Relaxed structures: R-3 BiI3(0001) on P-3m1 SrMg2N2(0001)

3 cells of BiI3(0001) on 13 of SrMg2N2(0001), with [1-100] along [7-5-20]; the film is strained by −0.8% and −0.8% in the plane and +1.0% along its normal. The learned potential PET-MAD placed the film on the substrate, for up to three pairs of terminations. DFT then relaxed up to 6 Å on each side of the interface, with the rest of the substrate held and the rest of the film rigid, and the same atoms of each slab alone.

The interface (18 Bi, 54 I, 78 Mg, 78 N and 39 Sr atoms), relaxed in r2SCAN+rVV10:
267
Lattice="-3.6027 12.48 0 -9.0067 -9.36 0 0 0 51.2" pbc="T T F"
Mg -9.007 -5.199 6.771
Mg -5.405 -5.199 6.771
Mg -10.809 -2.079 6.771
Mg -7.206 -2.079 6.771
Mg -3.603 -2.079 6.771
Mg -9.007 1.041 6.771
Mg -5.405 1.041 6.771
Mg -1.802 1.041 6.771
Mg -10.809 4.161 6.771
Mg -7.206 4.161 6.771
Mg -3.603 4.161 6.771
Mg -5.405 7.281 6.771
Mg -3.603 10.401 6.771
N -9.007 -7.281 7.355
N -7.206 -4.161 7.355
N -9.007 -1.041 7.355
N -5.404 -1.041 7.355
N -1.802 -1.041 7.355
N -10.808 2.079 7.355
N -7.206 2.079 7.355
N -3.603 2.079 7.355
N -9.007 5.199 7.355
N -5.404 5.199 7.355
N -1.802 5.199 7.355
N -7.206 8.319 7.355
N -3.603 8.319 7.355
Sr -7.196 -6.234 9.125
Sr -8.998 -3.114 9.125
Sr -5.395 -3.114 9.125
Sr -10.799 0.006 9.125
Sr -7.196 0.006 9.125
Sr -3.594 0.006 9.125
Sr -12.6 3.126 9.125
Sr -8.998 3.126 9.125
Sr -5.395 3.126 9.125
Sr -1.792 3.126 9.125
Sr -7.196 6.246 9.125
Sr -3.594 6.246 9.125
Sr -5.395 9.366 9.125
N -9.005 -5.2 10.916
N -5.402 -5.2 10.916
N -10.806 -2.08 10.916
N -7.203 -2.08 10.916
N -3.601 -2.08 10.916
N -9.005 1.04 10.916
N -5.402 1.04 10.916
N -1.799 1.04 10.916
N -10.806 4.16 10.916
N -7.203 4.16 10.916
N -3.601 4.16 10.916
N -5.402 7.28 10.916
N -3.601 10.4 10.916
Mg -9.007 -7.28 11.465
Mg -7.205 -4.16 11.465
Mg -9.007 -1.04 11.465
Mg -5.404 -1.04 11.465
Mg -1.801 -1.04 11.465
Mg -10.808 2.08 11.465
Mg -7.205 2.08 11.465
Mg -3.603 2.08 11.465
Mg -9.007 5.2 11.465
Mg -5.404 5.2 11.465
Mg -1.801 5.2 11.465
Mg -7.205 8.32 11.465
Mg -3.603 8.32 11.465
Mg -9.007 -5.2 13.119
Mg -5.404 -5.2 13.119
Mg -10.808 -2.08 13.119
Mg -7.205 -2.08 13.119
Mg -3.603 -2.08 13.119
Mg -9.007 1.04 13.119
Mg -5.404 1.04 13.119
Mg -1.801 1.04 13.119
Mg -10.808 4.16 13.119
Mg -7.205 4.16 13.119
Mg -3.603 4.16 13.119
Mg -5.404 7.28 13.119
Mg -3.603 10.4 13.119
N -9.007 -7.28 13.681
N -7.205 -4.16 13.681
N -9.007 -1.04 13.681
N -5.404 -1.04 13.681
N -1.801 -1.04 13.681
N -10.808 2.08 13.681
N -7.205 2.08 13.681
N -3.603 2.08 13.681
N -9.007 5.2 13.681
N -5.404 5.2 13.681
N -1.801 5.2 13.681
N -7.205 8.32 13.681
N -3.603 8.32 13.681
Sr -7.205 -6.24 15.459
Sr -9.007 -3.12 15.459
Sr -5.404 -3.12 15.459
Sr -10.808 0 15.459
Sr -7.205 0 15.459
Sr -3.603 0 15.459
Sr 0 0 15.459
Sr -9.007 3.12 15.459
Sr -5.404 3.12 15.459
Sr -1.801 3.12 15.459
Sr -7.205 6.24 15.459
Sr -3.603 6.24 15.459
Sr -5.404 9.36 15.459
N -9.007 -5.2 17.238
N -5.404 -5.2 17.238
N -10.808 -2.08 17.238
N -7.205 -2.08 17.238
N -3.603 -2.08 17.238
N -9.007 1.04 17.238
N -5.404 1.04 17.238
N -1.801 1.04 17.238
N -10.808 4.16 17.238
N -7.205 4.16 17.238
N -3.603 4.16 17.238
N -5.404 7.28 17.238
N -3.603 10.4 17.238
Mg -9.007 -7.28 17.799
Mg -7.205 -4.16 17.799
Mg -9.007 -1.04 17.799
Mg -5.404 -1.04 17.799
Mg -1.801 -1.04 17.799
Mg -10.808 2.08 17.799
Mg -7.205 2.08 17.799
Mg -3.603 2.08 17.799
Mg -9.007 5.2 17.799
Mg -5.404 5.2 17.799
Mg -1.801 5.2 17.799
Mg -7.205 8.32 17.799
Mg -3.603 8.32 17.799
Mg -9.007 -5.201 19.459
Mg -5.403 -5.199 19.462
Mg -10.807 -2.083 19.459
Mg -7.205 -2.081 19.463
Mg -3.604 -2.08 19.463
Mg -9.004 1.039 19.459
Mg -5.404 1.041 19.46
Mg -1.804 1.04 19.459
Mg -10.809 4.162 19.459
Mg -7.203 4.162 19.459
Mg -3.603 4.16 19.458
Mg -5.402 7.279 19.459
Mg -3.604 10.397 19.459
N -9.008 -7.281 20.013
N -7.207 -4.162 20.014
N -9.006 -1.04 20.015
N -5.404 -1.038 20.014
N -1.801 -1.041 20.015
N -10.808 2.08 20.012
N -7.205 2.082 20.013
N -3.603 2.081 20.014
N -9.007 5.2 20.015
N -5.403 5.2 20.014
N -1.802 5.199 20.014
N -7.203 8.319 20.014
N -3.601 8.319 20.013
Sr -7.207 -6.232 21.804
Sr -9.005 -3.124 21.807
Sr -5.403 -3.12 21.812
Sr -10.803 -0.006 21.787
Sr -7.197 -0.002 21.805
Sr -3.606 0 21.809
Sr -0.006 -0.002 21.788
Sr -9.003 3.126 21.787
Sr -5.399 3.124 21.802
Sr -1.808 3.12 21.802
Sr -7.201 6.243 21.806
Sr -3.6 6.233 21.802
Sr -5.408 9.354 21.804
N -5.413 -5.203 23.523
N -10.803 -2.076 23.519
N -7.202 -2.071 23.523
N -3.594 -2.088 23.525
N -1.798 1.032 23.52
N -9.001 1.054 23.526
N -10.822 4.157 23.528
N -7.211 4.161 23.519
N -3.602 4.159 23.535
N -3.591 10.388 23.524
N -9.014 -5.201 23.555
N -5.399 1.046 23.555
N -5.399 7.273 23.556
Mg -9.016 -7.279 24.145
Mg -9.004 -1.046 24.146
Mg -1.805 -1.041 24.148
Mg -10.807 2.078 24.131
Mg -7.199 2.087 24.145
Mg -9 5.206 24.144
Mg -3.597 8.312 24.145
Mg -7.204 -4.149 24.168
Mg -5.394 -1.047 24.169
Mg -3.598 2.085 24.17
Mg -5.401 5.192 24.169
Mg -1.809 5.201 24.169
Mg -7.215 8.315 24.168
I -1.965 2.352 26.942
I -5.964 3.606 26.944
I -2.881 6.458 26.945
I -9.03 0.229 26.963
I -10.108 4.471 26.954
I -4.261 10.809 26.976
I -7.798 -4.037 27.187
I -4.997 -0.637 27.19
I -7.05 7.698 27.184
Bi -9.591 -2.126 28.93
Bi -2.442 -0.017 28.936
Bi -10.799 2.058 28.891
Bi -7.787 5.188 28.939
Bi -5.403 -3.152 28.979
Bi -3.599 4.14 28.967
I -8.97 -8.646 30.626
I -11.456 -0.356 30.636
I -8.346 2.694 30.635
I -5.979 -5.6 30.772
I -10.194 -4.585 30.764
I -2.995 -2.414 30.771
I -7.236 -1.429 30.773
I -4.272 1.738 30.764
I -5.354 5.915 30.764
I -7.805 -3.86 34.018
I -4.818 -0.702 34.021
I -8.99 0.329 34.02
I -1.785 2.409 34.02
I -6.004 3.421 34.018
I -10.222 4.498 34.021
I -3.017 6.578 34.021
I -7.189 7.609 34.02
I -4.203 10.701 34.018
Bi -8.409 -6.263 35.85
Bi -9.603 -2.107 35.828
Bi -2.398 -0.027 35.828
Bi -6.607 1.017 35.85
Bi -7.802 5.173 35.828
Bi -4.806 8.296 35.85
I -9.022 -8.699 37.657
I -5.989 -5.59 37.656
I -10.208 -4.512 37.66
I -3.002 -2.432 37.66
I -7.22 -1.419 37.657
I -11.393 -0.39 37.656
I -4.188 1.69 37.656
I -8.406 2.768 37.66
I -5.419 5.861 37.657
I -7.798 -3.835 40.947
I -4.801 -0.732 40.949
I -9.016 0.324 40.945
I -1.81 2.404 40.945
I -5.996 3.445 40.947
I -10.205 4.468 40.949
I -2.999 6.548 40.949
I -7.214 7.604 40.945
I -4.195 10.725 40.947
Bi -8.408 -6.265 42.756
Bi -5.403 -3.148 42.759
Bi -6.606 1.015 42.756
Bi -10.807 2.052 42.759
Bi -3.602 4.132 42.759
Bi -4.805 8.295 42.756
I -9.014 -8.688 44.564
I -6.007 -5.583 44.563
I -10.198 -4.532 44.564
I -2.993 -2.452 44.564
I -7.212 -1.408 44.564
I -11.411 -0.383 44.563
I -4.205 1.697 44.563
I -8.396 2.749 44.564
I -5.411 5.872 44.564

The strained slab of R-3 BiI3(0001) alone (18 Bi and 54 I atoms), relaxed in r2SCAN+rVV10:
72
Lattice="-3.6027 12.48 0 -9.0067 -9.36 0 0 0 30.72" pbc="T T F"
I -7.804 -3.85 6.633
I -4.789 -0.719 6.634
I -8.99 0.309 6.635
I -1.785 2.388 6.636
I -6.003 3.431 6.635
I -10.193 4.482 6.633
I -2.988 6.562 6.634
I -7.188 7.587 6.636
I -4.199 10.708 6.638
Bi -5.395 -3.15 8.439
Bi -9.596 -2.114 8.444
Bi -2.391 -0.034 8.445
Bi -10.798 2.052 8.441
Bi -3.593 4.131 8.441
Bi -7.795 5.167 8.444
I -11.401 -0.371 10.248
I -8.987 -8.703 10.255
I -5.996 -5.572 10.251
I -10.206 -4.544 10.257
I -3.002 -2.465 10.255
I -7.185 -1.423 10.255
I -4.195 1.709 10.25
I -8.405 2.738 10.256
I -5.385 5.857 10.257
I -7.796 -3.866 13.541
I -4.809 -0.709 13.544
I -8.981 0.322 13.543
I -1.776 2.402 13.543
I -5.995 3.414 13.541
I -10.213 4.492 13.544
I -3.008 6.572 13.544
I -7.18 7.602 13.543
I -4.194 10.694 13.541
Bi -8.399 -6.27 15.373
Bi -9.594 -2.114 15.351
Bi -2.389 -0.034 15.351
Bi -6.598 1.01 15.373
Bi -7.793 5.166 15.351
Bi -4.797 8.29 15.373
I -9.013 -8.706 17.181
I -5.98 -5.596 17.179
I -10.199 -4.519 17.183
I -2.994 -2.439 17.183
I -7.211 -1.425 17.181
I -11.384 -0.396 17.179
I -4.179 1.684 17.179
I -8.398 2.761 17.183
I -5.41 5.854 17.181
I -7.788 -3.842 20.47
I -4.792 -0.739 20.472
I -9.007 0.317 20.468
I -1.801 2.397 20.468
I -5.987 3.438 20.47
I -10.196 4.461 20.472
I -2.99 6.541 20.472
I -7.205 7.597 20.468
I -4.186 10.718 20.47
Bi -8.399 -6.272 22.279
Bi -5.394 -3.154 22.282
Bi -6.597 1.008 22.279
Bi -10.798 2.046 22.282
Bi -3.593 4.126 22.282
Bi -4.796 8.288 22.279
I -9.005 -8.695 24.087
I -5.998 -5.59 24.086
I -10.189 -4.538 24.087
I -2.984 -2.458 24.087
I -7.203 -1.415 24.087
I -11.402 -0.39 24.086
I -4.197 1.69 24.086
I -8.387 2.742 24.087
I -5.402 5.865 24.087
